Relaxed point defects in In8Ga6O21 (P63/m)

Each is one defect in a periodic cell, named by the atoms that it adds and removes. Nearby atoms may have rearranged, and its site needn't be the most stable one. Unless it was free, the lattice is the bulk crystal's, which may come from another functional.

One interstitial In atom (Ga12In17O42, charge +3), loosely relaxed in r2SCAN:
71
Lattice="-4.4236 -7.6619 0 -8.8472 0 0 0 0 -12.1405" pbc="T T T"
In -5.024 -4.368 -12.071
In -2.544 -2.169 -12.072
In -5.69 -1.122 -12.072
In -8.841 -0.001 -12.001
O -9.546 -6.974 -11.051
O -3.664 -5.828 -11.103
O -6.886 -4.78 -11.067
O -10.115 -3.584 -11.069
O -4.419 -2.552 -11.106
O -7.636 -1.575 -11.103
O -1.959 -0.259 -11.105
In -8.844 -5.111 -10.613
O -4.999 -4.535 -9.166
O -2.412 -2.062 -9.169
O -5.853 -1.07 -9.161
O -8.843 0.001 -9.212
O -7.693 -6.485 -9.058
Ga -3.693 -5.892 -9.126
O -10.613 -5.414 -9.055
O -8.23 -3.427 -9.062
Ga -7.679 -1.518 -9.126
Ga -1.892 -0.253 -9.127
In -4.417 -2.554 -8.997
Ga -9.582 -7.061 -8.9
Ga -6.789 -4.77 -8.896
Ga -10.164 -3.5 -8.895
O -3.756 -5.853 -7.167
O -7.616 -1.485 -7.169
O -1.898 -0.327 -7.168
O -9.501 -7.02 -7.047
O -6.863 -4.721 -7.044
O -10.173 -3.585 -7.043
O -4.42 -2.555 -6.918
In -7.556 -6.58 -6.109
In -10.763 -5.49 -6.11
In -8.216 -3.258 -6.106
In -8.845 -0.001 -6.114
In -5.022 -4.398 -5.901
In -2.524 -2.154 -5.898
In -5.717 -1.113 -5.904
O -8.845 -5.11 -5.134
O -11.397 -7.273 -5.009
O -5.693 -6.24 -5.008
O -3.096 -4.078 -4.966
O -6.401 -2.938 -4.966
O -9.44 -1.817 -5.007
O -3.765 -0.645 -4.965
Ga -11.413 -7.386 -3.069
Ga -5.584 -6.197 -3.07
In -8.845 -5.112 -3.085
O -5.064 -4.363 -3.145
O -2.534 -2.206 -3.145
Ga -9.531 -1.748 -3.069
O -5.665 -1.094 -3.14
O -8.842 -0.004 -3.077
Ga -3.201 -3.995 -3.039
Ga -6.279 -2.891 -3.037
Ga -3.783 -0.776 -3.036
O -7.445 -6.654 -2.816
O -10.882 -5.545 -2.818
O -8.201 -3.13 -2.817
O -11.417 -7.502 -1.082
O -5.475 -6.138 -1.086
O -3.202 -3.907 -1.096
O -6.204 -2.933 -1.092
O -9.63 -1.683 -1.085
O -3.855 -0.815 -1.091
O -8.845 -5.114 -0.878
In -7.394 -6.692 -0.436
In -10.941 -5.56 -0.433
In -8.191 -3.069 -0.434

One interstitial In atom (Ga12In17O42, charge +1), loosely relaxed in r2SCAN:
71
Lattice="-4.4236 -7.6619 0 -8.8472 0 0 0 0 -12.1405" pbc="T T T"
In -5.024 -4.37 -12.082
In -2.55 -2.166 -12.087
In -5.691 -1.124 -12.083
In -8.842 -0.001 -12.004
O -9.533 -6.997 -11.052
O -3.663 -5.832 -11.122
O -6.863 -4.797 -11.062
O -10.137 -3.561 -11.059
O -4.419 -2.556 -11.121
O -7.632 -1.573 -11.122
O -1.953 -0.269 -11.122
In -8.849 -5.105 -10.655
O -4.983 -4.545 -9.156
O -8.84 0 -9.217
Ga -3.681 -5.897 -9.13
O -10.625 -5.423 -9.058
O -8.221 -3.409 -9.063
O -2.418 -2.044 -9.148
Ga -7.68 -1.522 -9.131
O -5.859 -1.081 -9.15
Ga -1.89 -0.246 -9.13
O -7.673 -6.505 -9.049
In -4.418 -2.559 -9.011
Ga -9.575 -7.063 -8.937
Ga -6.788 -4.775 -8.933
Ga -10.166 -3.494 -8.932
O -3.765 -5.86 -7.16
O -7.617 -1.472 -7.161
O -1.882 -0.334 -7.158
O -9.503 -7.023 -7.07
O -6.86 -4.72 -7.068
O -10.174 -3.582 -7.068
O -4.421 -2.554 -6.921
In -7.557 -6.578 -6.144
In -10.759 -5.49 -6.142
In -8.216 -3.262 -6.139
In -8.844 -0.001 -6.102
In -5.022 -4.401 -5.922
In -2.522 -2.152 -5.92
In -5.718 -1.111 -5.924
O -8.844 -5.112 -5.163
O -11.389 -7.27 -5.017
O -5.701 -6.234 -5.018
O -3.09 -4.079 -4.986
O -6.405 -2.943 -4.986
O -9.442 -1.827 -5.017
O -3.765 -0.641 -4.986
O -5.063 -4.361 -3.167
O -2.54 -2.204 -3.166
O -5.667 -1.097 -3.163
Ga -11.415 -7.388 -3.081
Ga -5.589 -6.193 -3.083
In -8.848 -5.112 -3.109
Ga -3.2 -3.994 -3.06
Ga -6.282 -2.895 -3.059
Ga -9.536 -1.747 -3.082
Ga -3.788 -0.772 -3.059
O -8.847 -0.002 -3.11
O -7.444 -6.658 -2.838
O -10.893 -5.546 -2.839
O -8.202 -3.121 -2.838
O -11.424 -7.508 -1.109
O -5.474 -6.14 -1.111
O -3.209 -3.903 -1.119
O -6.201 -2.932 -1.116
O -9.636 -1.675 -1.112
O -3.859 -0.818 -1.115
O -8.851 -5.107 -0.897
In -7.395 -6.694 -0.451
In -10.947 -5.562 -0.458
In -8.193 -3.062 -0.46

One interstitial In atom (Ga12In17O42, charge +2, atomic moments summing to 0.8 μB), relaxed in r2SCAN:
71
Lattice="-4.4236 -7.6619 0 -8.8472 0 0 0 0 -12.1405" pbc="T T T"
In -5.024 -4.369 -12.082
In -2.548 -2.168 -12.085
In -5.69 -1.124 -12.082
In -8.843 -0.002 -12.005
O -9.54 -6.983 -11.058
O -3.663 -5.83 -11.123
O -6.875 -4.794 -11.069
O -10.124 -3.567 -11.064
O -4.419 -2.555 -11.121
O -7.634 -1.575 -11.123
O -1.957 -0.265 -11.122
In -8.849 -5.106 -10.645
O -4.988 -4.541 -9.168
O -2.419 -2.05 -9.161
O -5.858 -1.078 -9.164
O -8.842 0 -9.226
O -7.684 -6.497 -9.061
Ga -3.686 -5.895 -9.135
O -10.62 -5.419 -9.064
O -8.225 -3.417 -9.07
Ga -7.68 -1.521 -9.135
Ga -1.892 -0.249 -9.135
In -4.419 -2.556 -9.011
Ga -9.579 -7.064 -8.931
Ga -6.786 -4.774 -8.928
Ga -10.168 -3.494 -8.927
O -3.76 -5.859 -7.171
O -7.618 -1.477 -7.172
O -1.887 -0.329 -7.17
O -9.502 -7.023 -7.068
O -6.86 -4.72 -7.066
O -10.174 -3.583 -7.066
O -4.42 -2.555 -6.925
In -7.556 -6.579 -6.137
In -10.761 -5.49 -6.137
In -8.215 -3.26 -6.134
In -8.844 -0.001 -6.108
In -5.023 -4.4 -5.917
In -2.521 -2.153 -5.915
In -5.717 -1.111 -5.919
O -8.844 -5.111 -5.158
O -11.391 -7.271 -5.018
O -5.698 -6.236 -5.018
O -3.091 -4.081 -4.984
O -6.405 -2.941 -4.984
O -9.44 -1.824 -5.018
O -3.763 -0.641 -4.983
O -5.063 -4.363 -3.164
O -2.537 -2.205 -3.163
O -5.667 -1.096 -3.16
Ga -11.415 -7.388 -3.08
Ga -5.586 -6.196 -3.081
In -8.846 -5.112 -3.107
Ga -3.2 -3.994 -3.056
Ga -6.28 -2.894 -3.056
Ga -9.534 -1.747 -3.081
Ga -3.786 -0.774 -3.054
O -8.845 -0.003 -3.104
O -7.445 -6.655 -2.834
O -10.886 -5.546 -2.836
O -8.203 -3.126 -2.836
O -11.421 -7.508 -1.105
O -5.474 -6.139 -1.106
O -3.205 -3.906 -1.115
O -6.203 -2.933 -1.112
O -9.635 -1.679 -1.108
O -3.857 -0.817 -1.111
O -8.849 -5.109 -0.893
In -7.393 -6.694 -0.452
In -10.946 -5.564 -0.457
In -8.193 -3.062 -0.459

O in place of one Ga atom (Ga11In16O43, charge +1, atomic moments summing to 1.7 μB), loosely relaxed in r2SCAN:
70
Lattice="-4.4236 -7.6619 0 -8.8472 0 0 0 0 -12.1405" pbc="T T T"
In -7.553 -6.596 -12.075
In -10.769 -5.575 -11.875
In -8.108 -3.273 -11.87
O -10.151 -3.602 -11.215
O -4.386 -2.58 -11.217
O -9.393 -7.075 -11.096
O -3.915 -5.865 -11.127
O -6.825 -4.836 -11.092
O -7.529 -1.333 -11.123
O -1.911 -0.455 -11.02
O -10.807 -5.656 -9.417
O -7.933 -3.239 -9.41
In -4.447 -2.633 -9.165
Ga -9.496 -6.908 -9.101
O -7.595 -6.575 -9.09
Ga -3.75 -5.913 -9.128
Ga -6.959 -4.777 -9.096
O -2.236 -2.315 -9.08
Ga -7.572 -1.453 -9.132
Ga -1.828 -0.277 -9.093
O -5.075 -4.59 -8.959
O -5.742 -1.015 -8.968
O -8.83 -0.023 -9.047
O -10.24 -3.346 -8.582
O -10.242 -3.451 -7.209
O -9.515 -6.849 -7.118
O -3.702 -5.866 -7.103
O -7.01 -4.685 -7.117
O -4.35 -2.537 -7.076
O -7.647 -1.53 -7.131
O -1.953 -0.374 -7.149
In -5.039 -4.402 -6.17
In -5.711 -1.078 -6.204
In -7.613 -6.512 -6.104
In -0.026 -0.02 -6.131
In -10.804 -5.569 -5.887
In -8.125 -3.224 -5.905
In -2.613 -2.088 -5.87
O -5.681 -6.194 -5.063
O -8.911 -5.018 -5.108
O -11.414 -7.434 -5.006
O -3.159 -3.992 -5.027
O -6.198 -2.905 -5.021
O -9.531 -1.815 -5.022
O -3.879 -0.637 -5.008
O -10.893 -5.535 -3.192
O -8.15 -3.124 -3.166
O -7.52 -6.615 -3.1
Ga -5.677 -6.219 -3.079
Ga -6.277 -2.888 -3.055
O -2.545 -2.195 -3.075
Ga -3.794 -0.714 -3.059
Ga -11.412 -7.349 -3.032
O -5.073 -4.394 -2.995
Ga -3.2 -4.035 -3.045
Ga -9.491 -1.789 -3.019
O -5.671 -1.088 -2.955
O -0.02 -0.007 -3.042
In -8.881 -5.063 -2.924
O -11.371 -7.252 -1.077
O -5.724 -6.274 -1.104
O -3.102 -4.062 -1.093
O -6.345 -2.949 -1.063
O -9.449 -1.864 -1.063
O -3.753 -0.7 -1.112
O -8.887 -5.056 -0.837
In -5.039 -4.432 -0.155
In -2.533 -2.18 -0.164
In -5.678 -1.091 -0.146
In -0.014 -0.019 -0.057

O in place of one Ga atom (Ga11In16O43, charge -1), loosely relaxed in r2SCAN:
70
Lattice="-4.4236 -7.6619 0 -8.8472 0 0 0 0 -12.1405" pbc="T T T"
In -7.572 -6.571 -12.106
In -10.775 -5.521 -11.787
In -8.126 -3.239 -11.8
O -4.434 -2.567 -11.258
O -9.381 -7.055 -11.094
O -3.927 -5.843 -11.133
O -6.83 -4.851 -11.118
O -7.564 -1.288 -11.116
O -1.884 -0.376 -11.112
O -10.253 -3.378 -10.958
O -10.286 -3.062 -9.502
O -10.813 -5.698 -9.425
O -7.768 -3.225 -9.434
In -4.53 -2.654 -9.182
O -2.459 -2.119 -9.189
Ga -9.495 -6.917 -9.082
O -7.597 -6.583 -9.113
Ga -3.742 -5.935 -9.108
Ga -6.936 -4.804 -9.092
Ga -7.58 -1.445 -9.09
Ga -1.849 -0.277 -9.149
O -8.851 -0.034 -9.069
O -5.065 -4.623 -9.005
O -5.753 -1.003 -9.031
O -1.92 -0.362 -7.16
O -9.483 -6.911 -7.114
O -3.729 -5.871 -7.1
O -6.978 -4.745 -7.118
O -4.409 -2.556 -7.078
O -7.621 -1.5 -7.111
O -10.117 -3.649 -6.914
In -7.585 -6.577 -6.081
In -5.062 -4.396 -6.117
In -5.704 -1.093 -6.109
In -8.844 -0.004 -6.094
In -10.737 -5.447 -6
In -8.248 -3.292 -6.016
In -2.512 -2.21 -6.045
O -11.369 -7.338 -5
O -5.666 -6.194 -5.013
O -8.798 -5.163 -5.004
O -3.264 -3.996 -4.951
O -6.306 -2.923 -5.013
O -9.515 -1.721 -4.954
O -3.794 -0.751 -5.018
Ga -5.67 -6.209 -3.07
O -10.884 -5.493 -3.115
O -8.186 -3.137 -3.103
Ga -6.326 -2.877 -3.052
Ga -3.786 -0.748 -3.088
O -13.258 -7.643 -2.98
Ga -11.389 -7.306 -3.032
O -7.509 -6.653 -3.037
Ga -3.212 -4.023 -3.017
O -2.534 -2.207 -2.959
Ga -9.484 -1.773 -3.013
O -5.679 -1.083 -3.008
In -8.871 -5.08 -2.877
O -5.099 -4.361 -2.929
O -11.342 -7.226 -1.069
O -5.725 -6.234 -1.121
O -6.388 -2.909 -1.058
O -3.811 -0.674 -1.127
O -3.08 -4.056 -1.035
O -9.448 -1.858 -1.043
O -8.946 -4.981 -0.759
In -5.057 -4.4 -0.165
In -2.558 -2.127 -0.216
In -4.433 -7.646 -0.089
In -5.706 -1.068 -0.106

O in place of one Ga atom (Ga11In16O43, charge -3), loosely relaxed in r2SCAN:
70
Lattice="-4.4236 -7.6619 0 -8.8472 0 0 0 0 -12.1405" pbc="T T T"
In -7.601 -6.589 -12.06
In -10.772 -5.493 -12.087
In -5.066 -4.42 -12.109
In -2.532 -2.183 -12.136
In -5.777 -1.129 -11.973
O -7.772 -1.507 -11.455
O -4.344 -2.61 -11.19
O -3.808 -5.92 -11.122
O -6.993 -4.714 -11.12
O -10.105 -3.664 -11.123
O -1.877 -0.338 -11.114
O -9.498 -6.923 -11.014
O -6.244 -1.551 -9.649
O -7.563 -6.57 -9.166
O -10.823 -5.406 -9.159
O -5.093 -4.55 -9.239
O -2.408 -2.142 -9.203
Ga -9.442 -6.691 -9.057
Ga -3.816 -5.923 -9.103
Ga -6.948 -4.782 -9.119
Ga -10.106 -3.621 -9.123
In -4.449 -2.6 -9.066
Ga -1.865 -0.339 -9.114
O -4.562 -7.544 -8.827
O -8.329 -3.652 -8.8
O -5.471 -0.753 -8.62
O -9.418 -6.707 -7.072
O -3.754 -5.732 -7.092
O -6.787 -4.836 -7.101
O -10.281 -3.591 -7.099
O -2.043 -0.415 -7.098
O -4.425 -2.617 -6.974
O -7.54 -1.462 -6.99
In -8.212 -3.303 -6.42
In -0.01 -0.008 -6.36
In -5.719 -1.06 -6.098
In -7.555 -6.56 -6.027
In -10.765 -5.422 -6.023
In -5.056 -4.403 -5.914
In -2.559 -2.167 -5.93
O -8.794 -4.981 -5.121
O -11.384 -7.257 -5.008
O -5.628 -6.304 -5.004
O -6.347 -2.959 -4.967
O -9.504 -1.799 -5.005
O -3.88 -0.686 -4.989
O -3.162 -4.015 -4.933
Ga -11.376 -7.311 -3.061
O -7.487 -6.684 -3.083
Ga -5.646 -6.249 -3.055
O -10.855 -5.489 -3.07
In -8.824 -5.079 -3.065
O -5.083 -4.426 -3.093
O -2.612 -2.203 -3.107
Ga -9.535 -1.787 -3.11
O -5.698 -1.086 -3.051
Ga -3.215 -4.031 -2.995
Ga -6.294 -2.897 -3.048
Ga -3.83 -0.756 -2.987
O -8.177 -3.111 -2.87
O -8.82 -0.01 -2.917
O -9.683 -1.835 -1.182
O -11.296 -7.259 -1.088
O -5.729 -6.185 -1.087
O -3.167 -4.052 -1.077
O -6.212 -2.972 -1.098
O -8.862 -5.166 -0.982
O -3.852 -0.702 -1.032
In -8.24 -3.289 -0.164
In -0.027 -0.014 -0.18

O in place of one Ga atom (Ga11In16O43, charge +2, atomic moments summing to 2.6 μB), loosely relaxed in r2SCAN:
70
Lattice="-4.4236 -7.6619 0 -8.8472 0 0 0 0 -12.1405" pbc="T T T"
In -7.571 -6.582 -12.081
In -8.145 -3.261 -12.136
In -10.773 -5.548 -11.975
O -10.102 -3.613 -11.218
O -4.385 -2.575 -11.186
O -9.426 -7.015 -11.098
O -3.873 -5.874 -11.122
O -6.925 -4.732 -11.065
O -7.566 -1.446 -11.095
O -1.921 -0.448 -11.018
O -10.777 -5.569 -9.344
O -7.835 -3.231 -9.215
O -13.244 -7.658 -9.081
Ga -9.484 -6.866 -9.105
O -7.575 -6.604 -9.089
Ga -3.721 -5.89 -9.124
Ga -6.884 -4.856 -9.089
In -4.454 -2.619 -9.129
O -2.243 -2.359 -9.091
Ga -7.529 -1.36 -9.137
Ga -1.814 -0.313 -9.095
O -5.048 -4.588 -9.031
O -5.715 -0.972 -9.03
O -10.253 -3.367 -8.566
O -10.268 -3.46 -7.22
O -7.642 -1.53 -7.163
O -1.94 -0.408 -7.159
O -9.516 -6.863 -7.123
O -3.731 -5.858 -7.106
O -6.996 -4.689 -7.139
O -4.37 -2.541 -7.054
In -7.609 -6.531 -6.127
In -5.039 -4.401 -6.1
In -5.708 -1.078 -6.145
In -0.035 -0.016 -6.116
In -10.813 -5.577 -5.933
In -8.128 -3.23 -5.945
In -2.62 -2.091 -5.843
O -5.707 -6.202 -5.065
O -8.913 -5.022 -5.145
O -11.431 -7.43 -5.013
O -3.145 -4.006 -5.024
O -6.229 -2.907 -5.02
O -9.513 -1.832 -5.039
O -3.873 -0.627 -5
O -10.906 -5.553 -3.155
O -7.512 -6.631 -3.077
Ga -5.681 -6.214 -3.062
O -8.153 -3.126 -3.107
Ga -6.272 -2.886 -3.052
O -2.547 -2.203 -3.087
Ga -11.421 -7.362 -3.017
In -8.884 -5.085 -3.004
O -5.075 -4.398 -3.036
Ga -3.201 -4.046 -3.035
Ga -9.498 -1.789 -3.041
O -5.673 -1.085 -2.998
Ga -3.797 -0.724 -3.035
O -0.034 -0.003 -3.048
O -11.39 -7.308 -1.054
O -5.73 -6.241 -1.062
O -3.119 -4.06 -1.082
O -6.298 -2.939 -1.079
O -9.472 -1.839 -1.077
O -3.77 -0.705 -1.086
O -8.89 -5.082 -0.912
In -5.045 -4.417 -0.084
In -2.54 -2.185 -0.137
In -5.677 -1.095 -0.074
In -0.021 -0.022 -0.019

O in place of one Ga atom (Ga11In16O43, charge -2, atomic moments summing to 0.9 μB), loosely relaxed in r2SCAN:
70
Lattice="-4.4236 -7.6619 0 -8.8472 0 0 0 0 -12.1405" pbc="T T T"
In -7.597 -6.573 -12.071
In -10.768 -5.475 -12.097
In -5.063 -4.399 -12.1
In -2.517 -2.176 -12.129
O -7.733 -1.457 -11.371
O -4.364 -2.563 -11.161
O -3.8 -5.89 -11.114
O -6.981 -4.714 -11.1
O -10.096 -3.654 -11.107
O -1.882 -0.331 -11.114
O -9.506 -6.94 -11.037
O -6.257 -1.597 -9.834
O -5.09 -4.53 -9.212
O -2.374 -2.141 -9.195
Ga -9.46 -6.724 -9.082
O -7.58 -6.596 -9.148
Ga -3.811 -5.915 -9.096
O -10.813 -5.413 -9.146
Ga -6.948 -4.803 -9.101
Ga -10.08 -3.633 -9.111
Ga -1.844 -0.336 -9.113
In -4.378 -2.618 -9.038
O -4.541 -7.545 -8.856
O -8.303 -3.63 -8.811
O -5.708 -0.822 -8.786
O -9.463 -6.848 -7.119
O -3.761 -5.743 -7.092
O -6.801 -4.844 -7.098
O -10.274 -3.61 -7.103
O -2.027 -0.424 -7.103
O -4.446 -2.562 -6.978
O -7.538 -1.463 -6.97
In -8.217 -3.304 -6.409
In -0.015 -0.017 -6.335
In -7.57 -6.585 -6.062
In -10.764 -5.447 -6.055
In -5.747 -1.087 -5.988
In -5.054 -4.407 -5.925
In -2.546 -2.176 -5.93
O -8.812 -5.029 -5.156
O -11.383 -7.241 -4.989
O -5.638 -6.299 -5.009
O -6.337 -2.975 -4.959
O -9.505 -1.809 -5.003
O -3.867 -0.696 -4.97
O -3.167 -4.01 -4.937
Ga -11.389 -7.292 -3.061
O -7.487 -6.672 -3.064
Ga -5.647 -6.238 -3.06
In -8.828 -5.076 -3.075
O -5.079 -4.414 -3.062
O -2.582 -2.195 -3.065
Ga -9.514 -1.782 -3.101
O -10.86 -5.47 -3.038
Ga -3.211 -4.012 -2.991
Ga -6.3 -2.903 -3.043
O -5.698 -1.083 -3.031
Ga -3.81 -0.75 -2.996
O -8.175 -3.118 -2.903
O -8.828 -0.002 -2.93
O -11.324 -7.249 -1.094
O -5.724 -6.171 -1.078
O -3.174 -4.018 -1.055
O -6.245 -2.954 -1.08
O -9.61 -1.83 -1.138
O -8.857 -5.144 -0.976
O -3.833 -0.704 -1.043
In -4.457 -7.644 -0.142
In -8.233 -3.28 -0.091
In -5.739 -1.096 0

O in place of one In atom (Ga12In15O43, charge +1, atomic moments summing to 1.7 μB), loosely relaxed in r2SCAN:
70
Lattice="-4.4236 -7.6619 0 -8.8472 0 0 0 0 -12.1405" pbc="T T T"
In -13.246 -7.652 -12.068
In -7.572 -6.592 -12.017
In -10.753 -5.454 -12.014
In -8.138 -3.269 -12.005
O -9.502 -7.004 -11.065
O -3.83 -5.793 -11.065
O -6.842 -4.738 -11.058
O -10.12 -3.585 -11.061
O -7.499 -1.43 -11.069
O -1.886 -0.42 -11.07
O -4.16 -2.504 -10.988
O -4.001 -2.478 -9.58
O -7.629 -6.547 -9.19
O -10.749 -5.486 -9.183
O -8.209 -3.293 -9.181
O -0.017 -0.017 -9.166
Ga -9.508 -6.958 -9.072
Ga -3.795 -5.865 -9.076
Ga -6.934 -4.741 -9.082
Ga -10.077 -3.727 -9.117
O -2.654 -2.197 -9.146
Ga -7.59 -1.461 -9.083
Ga -1.904 -0.252 -9.121
O -5.111 -4.591 -8.797
O -5.82 -0.974 -8.818
O -10.151 -3.603 -7.2
O -1.922 -0.39 -7.191
O -9.457 -6.85 -7.105
O -3.704 -5.942 -7.102
O -7.065 -4.768 -7.118
O -7.699 -1.495 -7.111
O -4.402 -2.541 -7.006
In -5.086 -4.454 -6.275
In -5.744 -1.053 -6.221
In -8.215 -3.28 -6.054
In -2.491 -2.181 -6.054
In -7.602 -6.587 -6.043
In -10.759 -5.458 -6.037
In -8.855 -0.018 -6.03
O -5.689 -6.198 -5.056
O -8.877 -5.07 -5.071
O -6.251 -2.918 -5.073
O -11.348 -7.342 -5.013
O -3.213 -3.981 -5.049
O -9.503 -1.837 -4.996
O -3.809 -0.776 -5.036
O -13.261 -7.655 -3.099
Ga -11.391 -7.305 -3.05
O -7.494 -6.687 -3.1
Ga -5.662 -6.228 -3.061
O -10.891 -5.479 -3.091
Ga -3.211 -4.011 -3.071
O -8.104 -3.136 -3.062
Ga -6.251 -2.874 -3.099
Ga -3.765 -0.774 -3.067
In -8.84 -5.094 -2.972
O -5.081 -4.391 -2.976
O -2.489 -2.217 -2.965
Ga -9.433 -1.79 -3.033
O -5.66 -1.069 -2.967
O -11.4 -7.23 -1.068
O -5.708 -6.275 -1.068
O -9.354 -1.813 -1.063
O -3.158 -4.002 -1.045
O -6.227 -2.903 -1.005
O -3.777 -0.743 -1.05
O -8.828 -5.096 -0.885
In -2.402 -2.171 -0.204
In -5.051 -4.456 -0.126
In -5.706 -1.027 -0.123

O in place of one In atom (Ga12In15O43, charge -1), loosely relaxed in r2SCAN:
70
Lattice="-4.4236 -7.6619 0 -8.8472 0 0 0 0 -12.1405" pbc="T T T"
In -7.569 -6.579 -12.001
In -10.766 -5.467 -12.013
In -8.209 -3.244 -12.016
O -4.414 -2.535 -11.321
O -9.502 -6.97 -11.054
O -3.833 -5.82 -11.054
O -10.151 -3.582 -11.066
O -7.553 -1.407 -11.079
O -1.863 -0.383 -11.076
O -6.893 -4.725 -11.033
O -7.592 -6.54 -9.187
O -10.716 -5.415 -9.188
O -8.207 -3.263 -9.194
O -4.417 -7.613 -9.101
Ga -9.49 -6.911 -9.077
Ga -3.692 -5.881 -9.071
Ga -10.108 -3.589 -9.082
Ga -7.607 -1.421 -9.108
Ga -1.865 -0.313 -9.094
Ga -7.034 -4.721 -9.047
O -5.071 -4.472 -9.002
O -4.506 -3.166 -8.763
O -2.221 -2.067 -8.753
O -5.898 -0.852 -8.762
O -4.501 -2.836 -7.301
O -9.41 -6.798 -7.099
O -3.742 -5.838 -7.114
O -6.948 -4.73 -7.106
O -10.037 -3.766 -7.101
O -7.753 -1.533 -7.119
O -1.877 -0.166 -7.102
In -2.472 -2.176 -6.39
In -5.739 -1.068 -6.413
In -8.845 -0.001 -6.065
In -7.582 -6.581 -5.975
In -10.749 -5.477 -5.981
In -5.067 -4.439 -5.958
In -8.217 -3.277 -5.981
O -3.849 -0.885 -5.181
O -11.358 -7.383 -5.055
O -3.169 -3.93 -5.059
O -6.253 -2.854 -5.075
O -5.627 -6.207 -4.965
O -8.818 -5.105 -5.03
O -9.581 -1.794 -5.033
O -7.479 -6.714 -3.216
O -10.884 -5.52 -3.19
O -8.182 -3.132 -3.18
Ga -11.39 -7.337 -3.063
O -5.086 -4.355 -3.077
Ga -3.195 -4.016 -3.073
Ga -6.312 -2.862 -3.077
Ga -9.512 -1.789 -3.064
Ga -3.776 -0.794 -3.137
Ga -5.648 -6.215 -3.002
O -2.54 -2.218 -2.98
O -5.655 -1.076 -2.996
O -8.836 -0.008 -3.026
In -8.837 -5.12 -2.944
O -11.365 -7.273 -1.072
O -5.703 -6.177 -1.064
O -3.11 -4.101 -1.118
O -6.414 -2.941 -1.116
O -9.471 -1.828 -1.076
O -3.754 -0.615 -1.122
O -8.838 -5.098 -0.891
In -2.56 -2.18 -0.093
In -5.653 -1.104 -0.086
In -13.263 -7.652 -0.019
In -5.047 -4.33 -0.043

O in place of one In atom (Ga12In15O43, charge -3), loosely relaxed in r2SCAN:
70
Lattice="-4.4236 -7.6619 0 -8.8472 0 0 0 0 -12.1405" pbc="T T T"
In -0.02 -0.011 -12.13
In -7.596 -6.596 -12.012
In -10.775 -5.489 -12.015
In -8.218 -3.267 -12.033
In -2.631 -2.222 -11.932
O -4.664 -2.617 -11.469
O -9.531 -7.011 -11.076
O -3.838 -5.824 -11.1
O -6.916 -4.763 -11.086
O -7.594 -1.43 -11.088
O -10.044 -3.682 -11.035
O -1.855 -0.314 -11.037
O -3.177 -2.4 -9.783
O -7.638 -6.553 -9.181
O -10.727 -5.464 -9.182
O -8.146 -3.299 -9.164
O -13.228 -7.629 -9.114
Ga -9.513 -6.968 -9.076
Ga -3.761 -5.829 -9.105
Ga -6.928 -4.756 -9.084
Ga -10.017 -3.704 -9.057
Ga -7.599 -1.45 -9.094
Ga -1.826 -0.192 -9.066
O -2.014 -2.041 -8.868
O -5.147 -4.702 -8.789
O -5.897 -0.905 -8.796
O -9.413 -6.827 -7.09
O -3.645 -5.937 -7.091
O -7.083 -4.732 -7.077
O -10.083 -3.728 -7.092
O -7.75 -1.529 -7.09
O -1.881 -0.21 -7.097
O -4.35 -2.543 -7.049
In -5.036 -4.378 -6.382
In -5.686 -1.11 -6.379
In -2.545 -2.181 -6.142
In -4.42 -7.656 -6.025
In -7.568 -6.549 -5.968
In -10.744 -5.5 -5.972
In -8.242 -3.267 -5.956
O -11.334 -7.43 -5.015
O -5.604 -6.107 -5.017
O -8.862 -5.107 -5.011
O -3.174 -4.034 -5.001
O -6.292 -2.919 -5.039
O -9.602 -1.775 -4.998
O -3.823 -0.713 -5.003
O -8.253 -3.121 -3.185
Ga -11.4 -7.367 -3.066
O -7.458 -6.653 -3.128
Ga -5.635 -6.19 -3.066
O -10.898 -5.556 -3.115
Ga -3.196 -4.031 -3.06
Ga -6.347 -2.883 -3.126
Ga -3.764 -0.754 -3.056
O -0.013 -0.015 -3.057
O -2.569 -2.224 -3.028
Ga -9.567 -1.788 -2.987
In -8.862 -5.108 -2.943
O -5.077 -4.351 -2.916
O -5.658 -1.099 -2.917
O -6.542 -2.968 -1.189
O -11.42 -7.29 -1.084
O -5.705 -6.244 -1.09
O -3.059 -4.067 -1.079
O -3.733 -0.655 -1.074
O -9.551 -1.831 -1.023
O -8.865 -5.142 -0.904
In -5.096 -4.401 -0.193
In -5.731 -1.107 -0.174
